Relaxed point defects in LiAsO3 (R3c)

Each is one defect in a periodic cell, named by the atoms that it adds and removes. Nearby atoms may have rearranged, and its site needn't be the most stable one. Unless it was free, the lattice is the bulk crystal's, which may come from another functional.

One O vacancy (As24Li24O71), relaxed in r2SCAN:
119
Lattice="0 5.5936 -8.3726 9.6884 -2.7968 4.1863 21.7989 -12.5856 0" pbc="T T T"
As 14.556 -2.797 -8.32
As 7.254 1.4 -8.329
As 21.721 -6.965 -8.189
O 23.38 -7.283 -7.358
Li 19.304 -5.607 -6.807
Li 12.096 -1.386 -6.822
Li 4.826 2.783 -6.849
As 24.218 -8.393 -6.23
As 16.948 -4.186 -6.232
As 9.683 0.04 -6.21
O 19.971 -6.932 -5.367
O 20.288 -4.429 -5.429
O 22.656 -8.623 -5.326
O 27.479 -8.601 -5.329
O 24.796 -6.939 -5.288
O 17.927 -5.418 -5.325
O 15.418 -4.389 -5.309
O 12.68 -2.754 -5.331
O 17.537 -2.756 -5.315
O 10.638 -1.213 -5.327
O 8.126 -0.238 -5.339
O 12.987 -0.213 -5.319
O 5.418 1.444 -5.327
O 10.218 1.471 -5.27
O 3.372 2.973 -5.315
Li 21.796 -6.996 -4.752
Li 7.253 1.392 -4.76
Li 14.519 -2.786 -4.744
As 14.543 -5.584 -4.157
As 21.797 -9.793 -4.14
As 26.646 -9.777 -4.146
As 19.369 -5.613 -4.132
As 7.254 -1.402 -4.139
As 12.102 -1.395 -4.14
O 23.359 -9.972 -3.273
O 23.248 -6.805 -3.25
O 18.818 -4.145 -3.262
O 28.174 -10.014 -3.233
O 21.211 -8.337 -3.21
O 26.06 -8.335 -3.213
O 18.423 -6.83 -3.229
O 16.061 -5.81 -3.212
O 20.909 -5.8 -3.235
O 13.939 -4.165 -3.225
O 11.14 -2.632 -3.245
O 15.991 -2.627 -3.227
O 8.794 -1.633 -3.233
O 13.648 -1.632 -3.239
O 6.637 0.002 -3.212
O 11.535 0.015 -3.218
O 8.657 1.438 -3.21
O 3.885 1.591 -3.214
Li 19.374 -8.404 -2.667
Li 24.218 -8.372 -2.682
Li 12.102 -4.159 -2.676
Li 16.969 -4.192 -2.66
Li 4.822 0.012 -2.635
Li 9.702 -0.037 -2.643
As 16.943 -7.004 -2.051
As 21.794 -6.992 -2.056
As 7.269 1.351 -2.053
As 24.22 -11.145 -2.043
As 9.692 -2.806 -2.045
As 14.531 -2.794 -2.044
O 22.75 -11.35 -1.165
O 10.669 -4.039 -1.15
O 27.537 -11.406 -1.121
O 19.956 -9.798 -1.072
O 24.83 -9.703 -1.125
O 17.912 -8.23 -1.138
O 22.776 -8.207 -1.149
O 15.399 -7.21 -1.13
O 20.267 -7.224 -1.118
O 17.531 -5.57 -1.136
O 12.752 -5.471 -1.088
O 15.483 -4.028 -1.14
O 8.151 -3.029 -1.145
O 12.99 -2.987 -1.126
O 5.431 -1.356 -1.137
O 10.268 -1.371 -1.143
O 3.392 0.194 -1.122
O 8.2 0.156 -1.082
Li 21.836 -9.771 -0.678
Li 26.656 -9.796 -0.57
Li 19.373 -5.595 -0.564
Li 7.268 -1.419 -0.561
Li 12.099 -1.373 -0.56
Li 14.575 -5.579 -0.514
As 26.635 -12.6 0.046
As 19.366 -8.413 0.03
As 12.105 -4.133 0.085
O 20.967 -8.686 0.926
O 13.931 -6.952 0.941
O 6.635 -2.741 0.884
O 28.18 -12.803 0.976
O 26.058 -11.142 0.968
O 18.413 -9.622 0.963
O 23.229 -9.638 0.975
O 16.079 -8.594 0.97
O 18.811 -6.98 0.967
O 11.157 -5.395 0.962
O 15.984 -5.436 0.951
O 8.806 -4.407 0.953
O 13.647 -4.392 0.98
O 11.517 -2.733 0.968
O 3.913 -1.233 0.97
O 8.741 -1.214 0.972
Li 24.201 -11.222 1.507
Li 16.963 -6.984 1.536
Li 9.678 -2.761 1.649
As 14.529 -5.589 2.148
As 7.23 -1.431 2.121
As 21.869 -9.628 2.241
O 22.698 -10.994 3.001
O 15.483 -6.835 3.028
O 8.116 -2.651 2.958
Li 26.634 -12.59 3.621
Li 19.37 -8.389 3.642
Li 12.072 -4.158 3.636
